Relaxed surfaces of Mg7NiO8 (P4/mmm)

Miller indices refer to the conventional cell with roughly a = 4.2 Å, c = 8.5 Å. A slab's termination, or an adsorbate's site, needn't be the most stable one. Unless it was free, the lattice is the bulk crystal's, which may come from another functional.

A (112) slab (42 Mg, 6 Ni and 48 O atoms), relaxed in r2SCAN+U:
96
Lattice="5.9441 0 0 0 10.2895 0 0 0 28.8758" pbc="T T F"
O 2.774 4.994 7.316
O 3.186 10.2 7.34
O 4.793 2.61 7.362
O 1.158 7.764 7.352
Mg 2.64 6.741 8.017
Mg 3.258 1.623 8.129
Mg 4.268 4.249 8.227
Mg 1.677 9.407 8.178
Ni 5.931 1.799 8.49
Mg 1.542 4.269 8.52
Mg 0.023 6.963 8.575
Mg 4.398 9.483 8.562
O 1.454 0.845 9.488
O 4.488 5.99 9.452
O 2.973 3.351 9.597
O 0.071 3.467 9.622
O 1.431 5.981 9.64
O 2.97 8.522 9.615
O 4.522 0.863 9.673
O 5.846 8.616 9.651
Mg 1.525 2.522 10.789
Mg 4.461 2.564 10.795
Mg 5.937 5.129 10.815
Mg 2.979 5.151 10.773
Mg 1.495 7.736 10.801
Mg 4.412 7.718 10.82
Mg 0.027 10.282 10.816
Ni 2.965 10.287 10.786
O 0.021 1.706 12.016
O 2.976 1.699 12.019
O 1.5 4.277 12.022
O 4.457 4.288 11.991
O 2.973 6.846 12.012
O 5.928 6.851 12.005
O 1.49 9.429 12.009
O 4.44 9.429 12.037
Mg 1.492 0.841 13.23
Mg 4.462 0.839 13.218
Mg 0.013 3.418 13.221
Mg 2.973 3.424 13.222
Mg 1.486 5.999 13.224
Mg 4.455 6.004 13.234
Mg 2.97 8.571 13.233
Ni 5.935 8.566 13.223
O 1.492 2.561 14.449
O 4.465 2.566 14.427
O 2.976 5.134 14.434
O 5.942 5.139 14.43
O 1.482 7.708 14.429
O 4.454 7.708 14.446
O 0.004 10.283 14.442
O 2.969 10.277 14.445
Mg 4.464 4.285 15.646
Mg 5.942 6.845 15.642
Mg 1.483 9.412 15.641
Mg 0.001 1.702 15.654
Mg 2.985 1.709 15.655
Mg 1.49 4.288 15.657
Ni 2.963 6.85 15.653
Mg 4.458 9.417 15.651
O 1.468 5.987 16.839
O 1.485 0.839 16.884
O 4.472 0.849 16.853
O 0.004 3.427 16.857
O 2.993 3.421 16.86
O 4.462 5.987 16.866
O 0 8.57 16.864
O 2.956 8.566 16.87
Mg 1.489 2.562 18.081
Mg 4.497 2.605 18.087
Mg 2.999 5.134 18.06
Ni 5.937 5.129 18.09
Mg 1.44 7.698 18.056
Mg 4.467 7.68 18.075
Mg 0.007 10.265 18.103
Mg 2.965 10.287 18.06
O 1.55 4.263 19.202
O 2.874 6.8 19.224
O 4.403 9.435 19.235
O 3.043 1.66 19.253
O 0.001 1.776 19.279
O 5.942 6.894 19.262
O 4.426 4.281 19.388
O 1.516 9.427 19.423
Mg 1.426 5.933 20.314
Mg 2.994 8.453 20.301
Mg 4.514 0.857 20.355
Ni 2.959 3.327 20.386
Mg 1.296 0.878 20.649
Mg 0.285 3.503 20.746
Mg 4.648 6.009 20.697
Mg 5.611 8.674 20.858
O 1.82 2.517 21.513
O 0.214 5.216 21.535
O 4.129 7.652 21.523
O 5.746 0.131 21.559

A (201) slab (70 Mg, 10 Ni and 80 O atoms), relaxed in r2SCAN+U with the first 64 atoms held:
160
Lattice="8.4063 0 0 4.2031 17.3156 0 0 0 24.0057" pbc="T T F"
O 2.102 2.033 10.218
Mg 4.203 2.033 10.218
O 6.305 2.033 10.218
Mg 8.406 2.033 10.218
O 4.203 10.691 10.218
Ni 6.305 10.691 10.218
O 8.406 10.691 10.218
Ni 10.508 10.691 10.218
Mg 2.102 4.06 10.725
O 4.203 4.064 10.726
Mg 6.305 4.06 10.725
O 8.406 4.064 10.726
Mg 4.203 12.718 10.725
O 6.305 12.735 10.73
Mg 8.406 12.718 10.725
O 10.508 12.735 10.73
O 2.102 6.107 11.237
Mg 4.203 6.107 11.237
O 6.305 6.107 11.237
Mg 8.406 6.107 11.237
O 4.203 14.765 11.237
Mg 6.305 14.765 11.237
O 8.406 14.765 11.237
Mg 10.508 14.765 11.237
Mg 2.102 8.154 11.75
O 4.203 8.15 11.749
Mg 6.305 8.154 11.75
O 8.406 8.15 11.749
Mg 4.203 16.812 11.75
O 6.305 16.795 11.745
Mg 8.406 16.812 11.75
O 10.508 16.795 11.745
Ni 2.102 1.523 12.257
O 4.203 1.523 12.257
Ni 6.305 1.523 12.257
O 8.406 1.523 12.257
Mg 4.203 10.181 12.257
O 6.305 10.181 12.257
Mg 8.406 10.181 12.257
O 10.508 10.181 12.257
Mg 4.203 3.55 12.764
Mg 8.406 3.55 12.764
O 2.102 3.567 12.768
O 6.305 3.567 12.768
O 4.203 12.212 12.765
Mg 6.305 12.208 12.764
O 8.406 12.212 12.765
Mg 10.508 12.208 12.764
Mg 2.102 5.597 13.276
O 4.203 5.597 13.276
Mg 6.305 5.597 13.276
O 8.406 5.597 13.276
Mg 4.203 14.255 13.276
O 6.305 14.255 13.276
Mg 8.406 14.255 13.276
O 10.508 14.255 13.276
O 2.102 7.627 13.784
Mg 4.203 7.644 13.788
O 6.305 7.627 13.784
Mg 8.406 7.644 13.788
O 4.203 16.298 13.787
Mg 6.305 16.302 13.788
O 8.406 16.298 13.787
Mg 10.508 16.302 13.788
O 2.102 7.356 7.101
O 6.305 7.356 7.101
O 4.203 16.022 7.094
O 8.406 16.022 7.094
Mg 4.203 7.408 7.173
Mg 8.406 7.408 7.173
Mg 6.305 16.068 7.171
Mg 10.508 16.068 7.171
O 2.102 0.637 7.697
Mg 4.203 0.622 7.712
O 6.305 0.637 7.697
Mg 8.406 0.622 7.712
O 4.203 9.293 7.7
Mg 6.305 9.265 7.732
O 8.406 9.293 7.7
Mg 10.508 9.265 7.732
Ni 2.102 2.577 8.231
O 4.203 2.575 8.192
Ni 6.305 2.577 8.231
O 8.406 2.575 8.192
Mg 4.203 11.232 8.229
O 6.305 11.242 8.157
Mg 8.406 11.232 8.229
O 10.508 11.242 8.157
O 2.102 4.54 8.704
Mg 4.203 4.504 8.731
O 6.305 4.54 8.704
Mg 8.406 4.504 8.731
O 4.203 13.198 8.703
Mg 6.305 13.171 8.746
O 8.406 13.198 8.703
Mg 10.508 13.171 8.746
Mg 2.102 6.572 9.029
Mg 6.305 6.572 9.029
Mg 4.203 15.238 9.029
Mg 8.406 15.238 9.029
O 4.203 6.581 9.065
O 8.406 6.581 9.065
O 6.305 15.247 9.064
O 10.508 15.247 9.064
Mg 2.102 0.021 9.723
O 4.203 0.007 9.723
Mg 6.305 0.021 9.723
O 8.406 0.007 9.723
O 2.102 8.649 9.724
O 6.305 8.649 9.724
Mg 4.203 8.681 9.726
Mg 8.406 8.681 9.726
O 2.102 1.023 14.285
Mg 4.203 0.996 14.284
O 6.305 1.023 14.285
Mg 8.406 0.996 14.284
O 4.203 9.663 14.285
Ni 6.305 9.651 14.302
O 8.406 9.663 14.285
Ni 10.508 9.651 14.302
O 4.203 3.073 14.938
O 8.406 3.073 14.938
O 6.305 11.748 14.933
O 10.508 11.748 14.933
Mg 2.102 3.083 14.969
Mg 6.305 3.083 14.969
Mg 4.203 11.741 14.961
Mg 8.406 11.741 14.961
O 2.102 5.12 15.304
Mg 4.203 5.144 15.262
O 6.305 5.12 15.304
Mg 8.406 5.144 15.262
O 4.203 13.785 15.305
Mg 6.305 13.81 15.26
O 8.406 13.785 15.305
Mg 10.508 13.81 15.26
Mg 2.102 7.087 15.782
O 4.203 7.087 15.825
Mg 6.305 7.087 15.782
O 8.406 7.087 15.825
O 6.305 15.747 15.821
O 10.508 15.747 15.821
Mg 4.203 15.758 15.793
Mg 8.406 15.758 15.793
Ni 2.102 0.41 16.277
O 4.203 0.374 16.301
Ni 6.305 0.41 16.277
O 8.406 0.374 16.301
O 6.305 9.018 16.334
O 10.508 9.018 16.334
Mg 4.203 9.062 16.281
Mg 8.406 9.062 16.281
Mg 4.203 2.236 16.834
Mg 8.406 2.236 16.834
Mg 6.305 10.916 16.81
Mg 10.508 10.916 16.81
O 2.102 2.311 16.905
O 6.305 2.311 16.905
O 4.203 10.967 16.894
O 8.406 10.967 16.894
